Relaxed structures: P-3m1 Co2AlSi2(01-11) on Fm-3m CrN(100)

3 cells of Co2AlSi2(01-11) on 4 of CrN(100), with [1-101] along [001]; the film is strained by +2.5% and +1.5% in the plane and −1.2% along its normal. The learned potential PET-MAD placed the film on the substrate, for up to three pairs of terminations. DFT then relaxed up to 6 Å on each side of the interface, with the rest of the substrate held and the rest of the film rigid, and the same atoms of each slab alone.

The interface (15 Al, 30 Co, 88 Cr, 88 N and 30 Si atoms), relaxed in r2SCAN+rVV10:
251
Lattice="5.9706 5.7655 0 -5.9706 5.7655 0 0 0 48" pbc="T T F"
Cr 0 1.839 6.78
N -1.493 3.28 6.78
N 1.493 3.28 6.78
Cr -2.985 4.722 6.78
Cr 0 4.722 6.78
Cr 2.985 4.721 6.78
N -4.478 6.163 6.78
N -1.493 6.163 6.78
N 1.493 6.163 6.78
N 4.478 6.163 6.78
Cr -2.985 7.604 6.78
Cr 0 7.604 6.78
Cr 2.985 7.604 6.78
N -1.493 9.046 6.78
N 1.493 9.046 6.78
Cr 0 10.487 6.78
N 0 1.943 8.852
Cr -1.493 3.385 8.852
Cr 1.493 3.385 8.852
N -2.985 4.826 8.852
N 0 4.826 8.852
N 2.985 4.826 8.852
Cr -4.478 6.267 8.852
Cr -1.493 6.267 8.852
Cr 1.493 6.267 8.852
Cr 4.478 6.267 8.852
N -2.985 7.709 8.852
N 0 7.709 8.852
N 2.985 7.709 8.852
Cr -1.493 9.15 8.852
Cr 1.493 9.15 8.852
N 0 10.591 8.852
Cr 0 2.048 10.925
N -1.493 3.489 10.925
N 1.493 3.489 10.925
Cr -2.985 4.93 10.925
Cr 0 4.93 10.925
Cr 2.985 4.93 10.925
N -4.478 6.372 10.925
N -1.493 6.372 10.925
N 1.493 6.372 10.925
N 4.478 6.372 10.925
Cr -2.985 7.813 10.925
Cr 0 7.813 10.925
Cr 2.985 7.813 10.925
N -1.493 9.254 10.925
N 1.493 9.254 10.925
Cr 0 10.696 10.925
N 0 2.152 12.997
Cr -1.493 3.593 12.997
Cr 1.493 3.593 12.997
N -2.985 5.035 12.997
N 0 5.035 12.997
N 2.985 5.035 12.997
Cr -4.478 6.476 12.997
Cr -1.493 6.476 12.997
Cr 1.493 6.476 12.997
Cr 4.478 6.476 12.997
N -2.985 7.918 12.997
N 0 7.918 12.997
N 2.985 7.918 12.997
Cr -1.493 9.359 12.997
Cr 1.493 9.359 12.997
N 0 10.8 12.997
Cr 0 2.256 15.069
N -1.493 3.698 15.069
N 1.493 3.698 15.069
Cr -2.985 5.139 15.069
Cr 0 5.139 15.069
Cr 2.985 5.139 15.069
N -4.478 6.581 15.069
N -1.493 6.581 15.069
N 1.493 6.581 15.069
N 4.478 6.58 15.069
Cr -2.985 8.022 15.069
Cr 0 8.022 15.069
Cr 2.985 8.022 15.069
N -1.493 9.463 15.069
N 1.493 9.463 15.069
Cr 0 10.905 15.069
N 0 2.361 17.142
Cr -1.493 3.802 17.142
Cr 1.493 3.802 17.142
N -2.985 5.244 17.142
N 0 5.244 17.142
N 2.985 5.244 17.142
Cr -4.478 6.685 17.142
Cr -1.493 6.685 17.142
Cr 1.493 6.685 17.142
Cr 4.478 6.685 17.142
N -2.985 8.126 17.142
N 0 8.126 17.142
N 2.985 8.126 17.142
Cr -1.493 9.568 17.142
Cr 1.493 9.568 17.142
N 0 11.009 17.142
Cr 0 2.465 19.214
N -1.493 3.907 19.214
N 1.493 3.907 19.214
Cr -2.985 5.348 19.214
Cr 0 5.348 19.214
Cr 2.985 5.348 19.214
N -4.478 6.789 19.214
N -1.493 6.789 19.214
N 1.493 6.789 19.214
N 4.478 6.789 19.214
Cr -2.985 8.231 19.214
Cr 0 8.231 19.214
Cr 2.985 8.231 19.214
N -1.493 9.672 19.214
N 1.493 9.672 19.214
Cr 0 11.113 19.214
N 0 2.57 21.286
Cr -1.493 4.011 21.286
Cr 1.493 4.011 21.286
N -2.985 5.452 21.286
N 0 5.452 21.286
N 2.985 5.452 21.286
Cr -4.478 6.894 21.286
Cr -1.493 6.894 21.286
Cr 1.493 6.894 21.286
Cr 4.478 6.894 21.286
N -2.985 8.335 21.286
N 0 8.335 21.286
N 2.985 8.335 21.286
Cr -1.493 9.776 21.286
Cr 1.493 9.776 21.286
N 0 11.218 21.286
N 1.493 6.991 23.335
Cr 0 8.442 23.333
Cr 2.985 8.442 23.333
N 1.493 9.886 23.31
Cr -0.001 2.678 23.366
N -1.491 4.118 23.351
N 1.493 4.112 23.366
Cr -2.988 5.561 23.351
Cr -0.002 5.551 23.355
Cr 2.988 5.551 23.355
N -4.478 7 23.379
N -1.495 6.993 23.369
N 4.481 6.993 23.369
Cr -2.984 8.444 23.366
N -1.494 9.883 23.351
Cr 0.003 11.326 23.351
N -0.009 2.781 25.447
Cr -1.499 4.22 25.431
N -2.983 5.675 25.436
N -0.005 5.652 25.443
N 2.991 5.652 25.443
Cr -4.478 7.13 25.443
Cr -1.487 7.098 25.419
Cr 1.493 7.068 25.406
Cr 4.473 7.098 25.419
N -2.975 8.546 25.447
N 0 8.536 25.361
N 2.986 8.536 25.361
Cr -1.486 9.986 25.431
Cr 1.493 9.989 25.365
N -0.002 11.441 25.436
Cr 1.493 4.214 25.451
N -4.478 4.325 27.342
Cr 0.051 8.684 27.34
Cr 2.935 8.683 27.34
N -1.566 4.333 27.522
N 1.493 4.333 27.535
Cr -3.041 5.705 27.499
Cr -0.01 5.743 27.547
Cr 2.996 5.742 27.547
N 1.493 7.216 27.471
N -1.419 10.098 27.521
Cr 0.055 11.47 27.5
N 1.493 1.472 27.575
Cr -0.063 2.939 27.559
N -1.45 7.216 27.581
N 4.436 7.216 27.581
Cr -2.921 8.705 27.559
Si 1.494 1.582 29.382
Si -0.915 7.437 29.354
Si 3.902 7.438 29.354
Co 1.493 8.541 29.374
Al 1.494 4.381 29.487
Al -2.173 4.154 29.605
Al -0.808 9.918 29.609
Co -0.212 2.811 30.172
Co -2.771 8.576 30.172
Co -4.476 5.209 30.261
Co -0.44 5.516 30.418
Co 3.428 5.516 30.418
Si -0.388 0.748 30.764
Si -2.594 6.513 30.764
Si 1.494 6.813 30.799
Si 1.494 9.272 31.746
Si -0.541 3.8 32.095
Si 3.53 3.8 32.094
Co 1.494 4.918 32.13
Co -2.501 4.902 32.206
Co -0.481 10.667 32.206
Al -4.476 6.115 32.633
Al -0.514 6.3 32.603
Al 3.502 6.3 32.602
Co -0.436 1.745 32.976
Co -2.546 7.511 32.976
Co 1.494 7.47 33.082
Si -2.538 3.081 33.493
Si 1.494 3.111 33.509
Si -0.444 8.847 33.493
Si -2.486 5.62 34.459
Si 1.494 5.62 34.459
Si 5.475 5.62 34.459
Co -4.476 6.986 34.847
Co -0.496 6.986 34.847
Co 3.485 6.986 34.847
Al -0.496 2.488 35.294
Al -2.486 8.253 35.294
Al 1.494 8.253 35.294
Co -2.486 3.755 35.739
Co 1.494 3.755 35.739
Co -0.496 9.52 35.739
Si -4.476 5.121 36.129
Si -0.496 5.121 36.129
Si 3.484 5.121 36.129
Si 1.494 1.898 37.141
Si -0.496 7.664 37.141
Si 3.484 7.664 37.141
Co -0.496 3.258 37.498
Co -2.486 9.023 37.498
Co 1.494 9.023 37.498
Al -2.486 4.54 37.962
Al 1.494 4.54 37.962
Al -0.496 10.306 37.962
Co -4.477 5.798 38.395
Co -0.496 5.798 38.395
Co 3.484 5.798 38.395
Si -0.496 1.389 38.797
Si -2.487 7.155 38.797
Si 1.494 7.155 38.797
Si -0.497 3.971 39.791
Si 3.483 3.971 39.791
Si 1.493 9.736 39.791
Co -2.487 5.282 40.175
Co 1.493 5.282 40.175
Co -0.497 11.047 40.175
Al -4.478 6.481 40.816
Al -0.497 6.481 40.816
Al 3.483 6.481 40.816
Co -0.498 2.098 40.956
Co -2.488 7.864 40.956
Co 1.492 7.864 40.956
Si -2.488 3.275 41.205
Si 1.492 3.275 41.205
Si -0.498 9.04 41.205

The strained slab of P-3m1 Co2AlSi2(01-11) alone (15 Al, 30 Co and 30 Si atoms), relaxed in r2SCAN+rVV10:
75
Lattice="5.9706 5.7655 0 -5.9706 5.7655 0 0 0 25.6" pbc="T T F"
Si 1.496 1.762 6.916
Si -0.494 7.527 6.916
Si 3.486 7.527 6.916
Co -0.494 2.958 7.139
Co -2.485 8.724 7.139
Co 1.496 8.724 7.139
Al -2.485 4.36 7.169
Al 1.496 4.36 7.169
Al -0.494 10.125 7.169
Co -4.475 5.497 7.894
Co -0.494 5.497 7.894
Co 3.486 5.497 7.894
Si -0.494 1.064 8.298
Si -2.485 6.83 8.298
Si 1.496 6.829 8.298
Si -0.494 3.621 9.303
Si 3.486 3.62 9.303
Si 1.496 9.386 9.303
Co -2.485 4.96 9.661
Co 1.496 4.96 9.661
Co -0.494 10.726 9.661
Al -4.475 6.235 10.115
Al -0.494 6.235 10.116
Al 3.486 6.234 10.115
Co -0.494 1.745 10.583
Co -2.485 7.511 10.583
Co 1.496 7.511 10.583
Si -2.485 3.108 10.951
Si 1.496 3.108 10.951
Si -0.494 8.874 10.951
Si -2.485 5.625 11.963
Si 1.496 5.625 11.963
Si 5.476 5.625 11.963
Co -4.475 6.99 12.352
Co -0.494 6.99 12.352
Co 3.486 6.99 12.352
Al -0.494 2.492 12.798
Al -2.485 8.258 12.798
Al 1.496 8.258 12.798
Co -2.485 3.76 13.244
Co 1.496 3.76 13.244
Co -0.494 9.525 13.244
Si -4.475 5.126 13.633
Si -0.495 5.126 13.633
Si 3.486 5.126 13.633
Si 1.496 1.903 14.645
Si -0.495 7.669 14.645
Si 3.486 7.669 14.645
Co -0.494 3.262 15.003
Co -2.484 9.028 15.003
Co 1.496 9.028 15.003
Al -2.485 4.545 15.466
Al 1.495 4.545 15.466
Al -0.495 10.311 15.466
Co -4.475 5.803 15.899
Co -0.495 5.803 15.899
Co 3.486 5.803 15.899
Si -0.495 1.394 16.302
Si -2.485 7.159 16.302
Si 1.496 7.159 16.302
Si -0.496 3.976 17.295
Si 3.485 3.976 17.295
Si 1.495 9.741 17.295
Co -2.485 5.287 17.68
Co 1.495 5.287 17.68
Co 5.475 5.287 17.68
Al -4.476 6.486 18.32
Al -0.496 6.486 18.32
Al 3.485 6.486 18.32
Co -0.496 2.103 18.46
Co -2.487 7.868 18.46
Co 1.494 7.868 18.46
Si -2.486 3.279 18.709
Si 1.494 3.279 18.709
Si -0.496 9.045 18.709
